Relaxed structures: P63/mmc Mg(0001) on P6/mmm SrPd5(0001)

3 cells of Mg(0001) on 1 of SrPd5(0001), with [01-10] along [11-20]; the film is strained by −1.0% and −1.0% in the plane and +0.6% along its normal. The learned potential PET-MAD placed the film on the substrate, for up to three pairs of terminations. DFT then relaxed up to 6 Å on each side of the interface, with the rest of the substrate held and the rest of the film rigid, and the same atoms of each slab alone.

The interface (Mg15Pd15Sr3), relaxed in r2SCAN+rVV10:
33
Lattice="5.3874 0 0 -2.6937 4.6656 0 0 0 38.4" pbc="T T F"
Pd 2.695 1.562 7.469
Pd 0 3.116 7.471
Sr -0.001 0.004 7.772
Pd 2.694 0.002 9.679
Pd -1.346 2.334 9.68
Pd 1.347 2.333 9.68
Sr 5.386 0.001 11.929
Pd 2.694 1.556 11.854
Pd 0 3.112 11.855
Pd 2.693 0.001 14.037
Pd -1.347 2.334 14.035
Pd 1.347 2.334 14.03
Sr 5.386 0.001 15.96
Pd 2.683 1.563 16.264
Pd 0.008 3.103 16.264
Pd 2.701 0.001 18.498
Pd 1.34 2.325 18.503
Pd 4.034 2.342 18.499
Mg 5.385 0.001 19.467
Mg 2.69 1.552 20.628
Mg -0.004 3.108 20.628
Mg 0.877 1.525 23.145
Mg 3.573 3.132 23.15
Mg 0.922 4.663 23.15
Mg 2.681 1.539 25.743
Mg -0.013 3.094 25.743
Mg 2.681 4.649 25.743
Mg 0.886 1.535 28.35
Mg 3.579 3.09 28.35
Mg 0.886 4.646 28.35
Mg 2.682 1.539 30.98
Mg -0.012 3.094 30.98
Mg 2.682 4.649 30.98

The strained slab of P63/mmc Mg(0001) alone (Mg15), relaxed in r2SCAN+rVV10:
15
Lattice="5.3874 0 0 -2.6937 4.6656 0 0 0 24" pbc="T T F"
Mg 2.688 1.55 6.766
Mg -0.006 3.105 6.769
Mg 2.688 4.66 6.765
Mg 0.892 1.545 9.396
Mg 3.585 3.1 9.396
Mg 0.892 4.656 9.396
Mg 2.688 1.548 11.998
Mg -0.006 3.103 11.998
Mg 2.688 4.658 11.998
Mg 0.893 1.544 14.605
Mg 3.586 3.099 14.605
Mg 0.893 4.654 14.605
Mg 2.689 1.548 17.235
Mg -0.005 3.103 17.235
Mg 2.689 4.658 17.235

The interface (Mg15Pd15Sr3), relaxed in r2SCAN+rVV10:
33
Lattice="5.3874 0 0 -2.6937 4.6656 0 0 0 38.4" pbc="T T F"
Pd 2.693 0.004 7.455
Pd -1.344 2.333 7.454
Pd 1.345 2.335 7.456
Sr 0.004 0.004 9.556
Pd 2.697 1.56 9.649
Pd 0.006 3.114 9.651
Pd 2.693 0 11.813
Pd -1.343 2.329 11.812
Pd 1.347 2.331 11.815
Sr 2.694 4.664 13.802
Pd 2.68 1.562 14.008
Pd 0.014 3.1 14.007
Pd 1.346 2.329 16.223
Pd 4.04 2.326 16.205
Pd -0.004 4.66 16.205
Sr 2.692 4.66 17.669
Pd 2.696 1.55 18.561
Pd -0.004 3.106 18.562
Mg 4.455 1.601 20.543
Mg 1.759 3.042 20.542
Mg -0.837 4.656 20.541
Mg 2.694 4.662 23.108
Mg 2.692 1.553 23.199
Mg 0.003 3.106 23.199
Mg 4.486 1.545 25.762
Mg 1.793 3.1 25.762
Mg -0.901 4.655 25.762
Mg 2.691 1.541 28.37
Mg -0.003 3.097 28.37
Mg 2.691 4.652 28.37
Mg 4.487 1.545 30.999
Mg 1.793 3.1 30.999
Mg -0.9 4.655 30.999
